Relaxed structures: C2/m Ni3Sn4(100) on Fm-3m Fe3Si(100)

3 cells of Ni3Sn4(100) on 4 of Fe3Si(100), with [010] along [011]; the film is strained by +1.7% and −1.8% in the plane and +0.2% along its normal. The learned potential PET-MAD placed the film on the substrate, for up to three pairs of terminations. DFT then relaxed up to 6 Å on each side of the interface, with the rest of the substrate held and the rest of the film rigid, and the same atoms of each slab alone.

The interface (60 Fe, 18 Ni, 20 Si and 24 Sn atoms), relaxed in r2SCAN+rVV10:
122
Lattice="3.9658 0 0 0 15.8633 0 0 0 38.4" pbc="T T F"
Si 0 0 6.76
Fe 1.983 1.983 6.76
Si 0 3.966 6.76
Fe 1.983 5.949 6.76
Si 0 7.932 6.76
Fe 1.983 9.915 6.76
Si 0 11.897 6.76
Fe 1.983 13.88 6.76
Fe 1.983 0 8.162
Fe 0 1.983 8.162
Fe 1.983 3.966 8.162
Fe 0 5.949 8.162
Fe 1.983 7.932 8.162
Fe 0 9.915 8.162
Fe 1.983 11.897 8.162
Fe 0 13.88 8.162
Fe 0 0 9.564
Si 1.983 1.983 9.564
Fe 0 3.966 9.564
Si 1.983 5.949 9.564
Fe 0 7.932 9.564
Si 1.983 9.915 9.564
Fe 0 11.897 9.564
Si 1.983 13.88 9.564
Fe 1.983 0 10.966
Fe 0 1.983 10.966
Fe 1.983 3.966 10.966
Fe 0 5.949 10.966
Fe 1.983 7.932 10.966
Fe 0 9.915 10.966
Fe 1.983 11.897 10.966
Fe 0 13.88 10.966
Si 0 0 12.368
Fe 1.983 1.983 12.368
Si 0 3.966 12.368
Fe 1.983 5.949 12.368
Si 0 7.932 12.368
Fe 1.983 9.915 12.368
Si 0 11.897 12.368
Fe 1.983 13.88 12.368
Fe 1.983 0 13.771
Fe 0 1.983 13.771
Fe 1.983 3.966 13.771
Fe 0 5.949 13.771
Fe 1.983 7.932 13.771
Fe 0 9.915 13.771
Fe 1.983 11.897 13.771
Fe 0 13.88 13.771
Fe 0 0.021 15.176
Si 1.982 2 15.163
Fe 3.965 3.968 15.176
Si 1.984 5.933 15.168
Fe 3.965 7.904 15.179
Si 1.985 9.893 15.169
Fe 0.001 11.898 15.165
Si 1.985 13.9 15.169
Fe 1.983 0.044 16.585
Fe 3.964 2.016 16.591
Fe 1.982 3.976 16.607
Fe 0.002 5.912 16.61
Fe 1.981 7.873 16.593
Fe 0.005 9.874 16.561
Fe 1.984 11.898 16.564
Fe 0.003 13.914 16.575
Si 0.001 11.868 17.827
Si 3.964 0.063 17.946
Si 3.962 7.872 17.931
Fe 1.989 9.86 17.934
Fe 1.988 13.936 17.947
Fe 1.979 2.026 17.984
Si 3.963 3.966 18.022
Fe 1.982 5.911 18.051
Fe 1.983 11.877 19.32
Fe 0.007 13.801 19.342
Fe 0.01 9.857 19.384
Fe 1.978 0.191 19.525
Fe 1.98 3.847 19.607
Fe 3.965 5.974 19.572
Fe 1.981 7.883 19.585
Fe 3.962 2.058 19.694
Ni 1.991 9.957 20.766
Ni 1.989 13.862 20.764
Sn 0.004 11.828 21.227
Sn 3.963 15.622 21.304
Sn 1.99 5.845 21.388
Ni 0.009 4.159 21.516
Sn 0.002 8.45 21.793
Sn 1.995 2.623 22.201
Sn 1.997 13.411 23.182
Sn 0.017 5.67 23.813
Sn 0.018 10.878 24.005
Sn 0.016 0.371 24.063
Ni 0.016 3.032 24.087
Ni 0.015 8.218 24.413
Ni 0.015 13.575 24.77
Ni 1.999 1.555 25.287
Ni 1.999 6.691 25.348
Ni 1.999 11.957 25.325
Sn 2 4.095 25.642
Sn 1.999 9.301 25.723
Sn 1.999 14.723 25.893
Sn 0.016 1.741 27.011
Sn 0.016 7.029 27.011
Sn 0.016 12.317 27.011
Ni 2 0.318 27.816
Ni 2 5.606 27.816
Ni 2 10.894 27.816
Sn 0.018 4.187 28.646
Sn 0.018 9.475 28.646
Sn 0.018 14.763 28.646
Sn 2.002 1.721 29.969
Sn 2.002 7.009 29.969
Sn 2.002 12.297 29.969
Ni 2 4.411 30.283
Ni 2 9.699 30.283
Ni 2 14.986 30.283
Ni 0.019 2.908 30.945
Ni 0.019 8.195 30.945
Ni 0.019 13.483 30.945
Sn 0.019 0.161 31.745
Sn 0.019 5.448 31.745
Sn 0.019 10.736 31.745

The strained slab of C2/m Ni3Sn4(100) alone (18 Ni and 24 Sn atoms), relaxed in r2SCAN+rVV10:
42
Lattice="3.9658 0 0 0 15.8633 0 0 0 24" pbc="T T F"
Sn 1.994 0.001 6.718
Sn 1.994 5.288 6.718
Sn 1.994 10.576 6.717
Ni 0.011 4.002 7.627
Ni 0.011 9.29 7.627
Ni 0.012 14.577 7.627
Sn 1.995 2.475 8.303
Sn 1.995 7.763 8.303
Sn 1.995 13.05 8.303
Sn 0.012 0.236 9.537
Sn 0.012 5.525 9.537
Sn 0.012 10.812 9.536
Ni 0.012 2.856 10.011
Ni 0.012 8.143 10.01
Ni 0.012 13.431 10.01
Ni 1.995 1.37 10.848
Ni 1.995 6.658 10.848
Ni 1.995 11.946 10.848
Sn 1.995 3.988 11.332
Sn 1.995 9.276 11.332
Sn 1.995 14.563 11.332
Sn 0.012 1.673 12.538
Sn 0.012 6.961 12.538
Sn 0.012 12.249 12.538
Ni 1.996 0.25 13.343
Ni 1.996 5.538 13.343
Ni 1.996 10.825 13.343
Sn 0.014 4.119 14.173
Sn 0.014 9.407 14.173
Sn 0.014 14.694 14.173
Sn 1.998 1.653 15.496
Sn 1.998 6.941 15.496
Sn 1.998 12.229 15.496
Ni 1.996 4.343 15.81
Ni 1.996 9.63 15.81
Ni 1.996 14.918 15.81
Ni 0.015 2.839 16.472
Ni 0.015 8.127 16.472
Ni 0.015 13.415 16.472
Sn 0.015 0.092 17.272
Sn 0.015 5.38 17.272
Sn 0.015 10.668 17.272

The interface (60 Fe, 18 Ni, 20 Si and 24 Sn atoms), relaxed in r2SCAN+rVV10:
122
Lattice="3.9658 0 0 0 15.8633 0 0 0 38.4" pbc="T T F"
Si 0 0 6.909
Fe 1.983 1.983 6.909
Si 0 3.966 6.909
Fe 1.983 5.949 6.909
Si 0 7.932 6.909
Fe 1.983 9.915 6.909
Si 0 11.897 6.909
Fe 1.983 13.88 6.909
Fe 1.983 0 8.311
Fe 0 1.983 8.311
Fe 1.983 3.966 8.311
Fe 0 5.949 8.311
Fe 1.983 7.932 8.311
Fe 0 9.915 8.311
Fe 1.983 11.897 8.311
Fe 0 13.88 8.311
Fe 0 0 9.714
Si 1.983 1.983 9.714
Fe 0 3.966 9.714
Si 1.983 5.949 9.714
Fe 0 7.932 9.714
Si 1.983 9.915 9.714
Fe 0 11.897 9.714
Si 1.983 13.88 9.714
Fe 1.983 0 11.116
Fe 0 1.983 11.116
Fe 1.983 3.966 11.116
Fe 0 5.949 11.116
Fe 1.983 7.932 11.116
Fe 0 9.915 11.116
Fe 1.983 11.897 11.116
Fe 0 13.88 11.116
Si 0 0 12.518
Fe 1.983 1.983 12.518
Si 0 3.966 12.518
Fe 1.983 5.949 12.518
Si 0 7.932 12.518
Fe 1.983 9.915 12.518
Si 0 11.897 12.518
Fe 1.983 13.88 12.518
Fe 1.983 0 13.92
Fe 0 1.983 13.92
Fe 1.983 3.966 13.92
Fe 0 5.949 13.92
Fe 1.983 7.932 13.92
Fe 0 9.915 13.92
Fe 1.983 11.897 13.92
Fe 0 13.88 13.92
Si 1.983 1.983 15.304
Fe 0 3.981 15.31
Fe 3.965 11.894 15.317
Si 1.982 13.885 15.286
Fe 0 15.845 15.293
Si 1.983 5.991 15.35
Fe 0 7.928 15.371
Si 1.982 9.899 15.353
Fe 0.001 1.933 16.666
Fe 1.983 3.998 16.707
Fe 1.981 11.959 16.707
Fe 3.965 13.893 16.717
Fe 1.983 15.834 16.696
Fe 0.001 5.945 16.82
Fe 3.964 9.922 16.765
Fe 1.984 7.936 16.863
Si 0 3.828 17.939
Fe 1.984 1.941 18.034
Si 0.001 0.007 18.06
Fe 1.982 10.062 18.091
Si 3.963 11.954 18.09
Fe 1.982 13.914 18.108
Si 0.001 7.906 18.202
Fe 1.984 5.91 18.278
Fe 1.983 0.005 19.641
Fe 0.001 2.072 19.583
Fe 1.979 12.013 19.645
Fe 1.984 3.743 19.65
Fe 0.001 5.226 19.732
Fe 0 10.03 19.723
Fe 3.965 13.964 19.695
Fe 1.984 8.41 19.757
Ni 0.001 7.441 20.51
Ni 3.963 12.024 21.232
Sn 1.983 5.97 21.339
Sn 0 0.255 21.443
Ni 1.983 1.942 21.352
Sn 1.981 10.344 21.735
Sn 1.982 13.743 21.808
Sn 0 3.433 21.986
Sn 3.964 8.201 22.898
Ni 3.964 5.674 23.113
Ni 3.964 10.681 23.413
Ni 1.981 3.984 23.776
Ni 3.964 15.777 23.791
Sn 1.981 1.417 24.213
Ni 1.981 9.236 24.204
Ni 1.981 14.46 24.28
Sn 1.981 11.954 24.447
Sn 1.981 6.533 24.602
Sn 3.964 4.145 25.587
Sn 3.964 9.548 25.83
Sn 3.964 14.73 25.977
Ni 1.981 2.756 26.591
Ni 1.981 8.044 26.591
Ni 1.981 13.332 26.591
Sn 3.965 1.353 27.459
Sn 3.965 6.641 27.459
Sn 3.965 11.929 27.459
Sn 1.982 4.236 28.635
Sn 1.982 9.523 28.635
Sn 1.982 14.811 28.635
Ni 1.982 1.653 29.099
Ni 1.982 6.941 29.099
Ni 1.982 12.228 29.099
Ni 3.964 0.092 29.802
Ni 3.964 5.38 29.802
Ni 3.964 10.667 29.802
Sn 3.964 2.792 30.614
Sn 3.964 8.08 30.614
Sn 3.964 13.367 30.614
Sn 1.98 0.548 31.538
Sn 1.98 5.835 31.538
Sn 1.98 11.123 31.538

The strained slab of C2/m Ni3Sn4(100) alone (18 Ni and 24 Sn atoms), relaxed in r2SCAN+rVV10:
42
Lattice="3.9658 0 0 0 15.8633 0 0 0 25.6" pbc="T T F"
Sn 0.01 0.636 7.188
Sn 0.01 5.517 7.558
Sn 1.993 11.298 8.42
Sn 1.993 14.437 8.591
Ni 1.993 1.212 8.862
Ni 1.993 6.481 8.925
Sn 0.01 2.851 9.229
Sn 0.01 8.11 9.259
Ni 0.01 13.095 9.937
Ni 0.01 10.556 10.014
Ni 0.01 15.702 9.993
Ni 0.01 5.263 10.172
Ni 1.993 3.708 10.835
Ni 1.993 9.028 10.846
Ni 1.993 14.366 11.069
Sn 1.993 1.102 11.349
Sn 1.993 11.758 11.307
Sn 1.993 6.391 11.395
Sn 0.01 3.991 12.51
Sn 0.01 9.313 12.482
Sn 0.01 14.577 12.522
Ni 1.993 2.591 13.391
Ni 1.993 7.878 13.391
Ni 1.993 13.166 13.391
Sn 0.011 1.188 14.259
Sn 0.011 6.475 14.259
Sn 0.011 11.763 14.259
Sn 1.995 4.07 15.435
Sn 1.995 9.358 15.435
Sn 1.995 14.646 15.435
Ni 1.994 1.487 15.898
Ni 1.994 6.775 15.898
Ni 1.994 12.063 15.898
Ni 0.011 5.214 16.602
Ni 0.011 10.502 16.602
Ni 0.011 15.79 16.602
Sn 0.011 2.626 17.414
Sn 0.011 7.914 17.414
Sn 0.011 13.202 17.414
Sn 1.993 0.382 18.338
Sn 1.993 5.67 18.338
Sn 1.993 10.957 18.338

The interface (60 Fe, 18 Ni, 20 Si and 24 Sn atoms), relaxed in r2SCAN+rVV10:
122
Lattice="3.9658 0 0 0 15.8633 0 0 0 38.4" pbc="T T F"
Si 0 0 6.665
Fe 1.983 1.983 6.665
Si 0 3.966 6.665
Fe 1.983 5.949 6.665
Si 0 7.932 6.665
Fe 1.983 9.915 6.665
Si 0 11.897 6.665
Fe 1.983 13.88 6.665
Fe 1.983 0 8.068
Fe 0 1.983 8.068
Fe 1.983 3.966 8.068
Fe 0 5.949 8.068
Fe 1.983 7.932 8.068
Fe 0 9.915 8.068
Fe 1.983 11.897 8.068
Fe 0 13.88 8.068
Fe 0 0 9.47
Si 1.983 1.983 9.47
Fe 0 3.966 9.47
Si 1.983 5.949 9.47
Fe 0 7.932 9.47
Si 1.983 9.915 9.47
Fe 0 11.897 9.47
Si 1.983 13.88 9.47
Fe 1.983 0 10.872
Fe 0 1.983 10.872
Fe 1.983 3.966 10.872
Fe 0 5.949 10.872
Fe 1.983 7.932 10.872
Fe 0 9.915 10.872
Fe 1.983 11.897 10.872
Fe 0 13.88 10.872
Si 0 0 12.274
Fe 1.983 1.983 12.274
Si 0 3.966 12.274
Fe 1.983 5.949 12.274
Si 0 7.932 12.274
Fe 1.983 9.915 12.274
Si 0 11.897 12.274
Fe 1.983 13.88 12.274
Fe 1.983 0 13.676
Fe 0 1.983 13.676
Fe 1.983 3.966 13.676
Fe 0 5.949 13.676
Fe 1.983 7.932 13.676
Fe 0 9.915 13.676
Fe 1.983 11.897 13.676
Fe 0 13.88 13.676
Si 1.983 1.965 15.063
Fe 0 3.977 15.06
Si 1.983 5.979 15.071
Fe 0 7.948 15.088
Si 1.983 9.921 15.088
Fe 0 11.891 15.093
Si 1.983 13.857 15.066
Fe 0 15.84 15.072
Fe 0 1.974 16.429
Fe 1.983 3.993 16.448
Fe 0 5.971 16.479
Fe 1.983 7.96 16.498
Fe 0 9.931 16.518
Fe 1.984 11.891 16.534
Fe 0.001 13.854 16.51
Fe 1.984 15.807 16.473
Fe 1.982 1.954 17.781
Si 3.965 3.963 17.783
Si 0.002 15.859 17.799
Fe 1.983 5.988 17.888
Si 0.001 7.976 17.867
Fe 1.98 9.905 17.948
Si 0.002 11.881 17.93
Fe 1.983 13.862 17.951
Fe 1.983 3.953 19.165
Fe 3.963 1.848 19.307
Fe 1.986 0.12 19.434
Fe 3.965 6.056 19.392
Fe 3.964 13.982 19.396
Fe 1.986 7.957 19.471
Fe 1.989 11.76 19.485
Fe 3.96 9.883 19.608
Ni 3.965 3.926 20.549
Ni 1.982 5.663 20.739
Ni 1.978 10.015 21.108
Sn 1.982 13.801 21.062
Sn 1.982 2.349 21.186
Sn 3.964 11.598 22.031
Sn 1.982 7.704 22.124
Ni 1.982 0.095 22.182
Sn 0 5.421 22.593
Ni 3.965 9.191 22.727
Ni 3.965 14.155 22.655
Sn 3.965 1.098 23.302
Sn 1.983 14.491 24.299
Sn 1.982 9.577 24.351
Sn 1.983 3.991 24.523
Ni 3.965 8.031 25.099
Ni 3.965 13.238 25.215
Ni 3.965 2.554 25.321
Sn 1.982 6.579 25.993
Sn 1.982 1.12 26.064
Sn 1.982 11.84 26.07
Sn 0 4.169 27.211
Sn 0 9.457 27.211
Sn 0 14.744 27.211
Ni 3.965 1.528 27.748
Ni 3.965 6.816 27.748
Ni 3.965 12.104 27.748
Ni 1.983 0.017 28.494
Ni 1.983 5.305 28.494
Ni 1.983 10.592 28.494
Sn 1.982 2.652 29.05
Sn 1.982 7.94 29.05
Sn 1.982 13.227 29.05
Sn 0.001 0.419 30.278
Sn 0.001 5.707 30.278
Sn 0.001 10.995 30.278
Ni 1.982 4.213 30.914
Ni 1.982 9.501 30.914
Ni 1.982 14.788 30.914
Sn 3.965 2.961 31.838
Sn 3.965 8.249 31.838
Sn 3.965 13.537 31.838

The strained slab of C2/m Ni3Sn4(100) alone (18 Ni and 24 Sn atoms), relaxed in r2SCAN+rVV10:
42
Lattice="3.9658 0 0 0 15.8633 0 0 0 24" pbc="T T F"
Sn 1.978 2.754 6.817
Sn 1.978 8.04 6.818
Sn 1.978 13.328 6.818
Ni 1.978 0.006 7.495
Ni 1.978 5.295 7.495
Ni 1.978 10.581 7.495
Ni 3.961 3.788 8.178
Ni 3.961 9.075 8.178
Ni 3.961 14.363 8.178
Sn 3.961 1.165 8.512
Sn 3.961 6.452 8.513
Sn 3.961 11.74 8.513
Sn 1.978 4.074 9.835
Sn 1.978 9.362 9.836
Sn 1.978 14.65 9.836
Ni 3.961 2.632 10.638
Ni 3.961 7.92 10.638
Ni 3.961 13.208 10.638
Sn 1.978 1.201 11.467
Sn 1.978 6.488 11.467
Sn 1.978 11.776 11.467
Sn 3.962 4.159 12.648
Sn 3.962 9.447 12.648
Sn 3.962 14.735 12.648
Ni 3.961 1.518 13.184
Ni 3.961 6.806 13.184
Ni 3.961 12.094 13.184
Ni 1.98 0.007 13.931
Ni 1.98 5.295 13.931
Ni 1.98 10.582 13.931
Sn 1.979 2.642 14.486
Sn 1.979 7.93 14.486
Sn 1.979 13.217 14.486
Sn 3.963 0.409 15.714
Sn 3.963 5.697 15.714
Sn 3.963 10.985 15.714
Ni 1.978 4.203 16.351
Ni 1.978 9.491 16.351
Ni 1.978 14.778 16.351
Sn 3.961 2.951 17.275
Sn 3.961 8.239 17.275
Sn 3.961 13.527 17.275
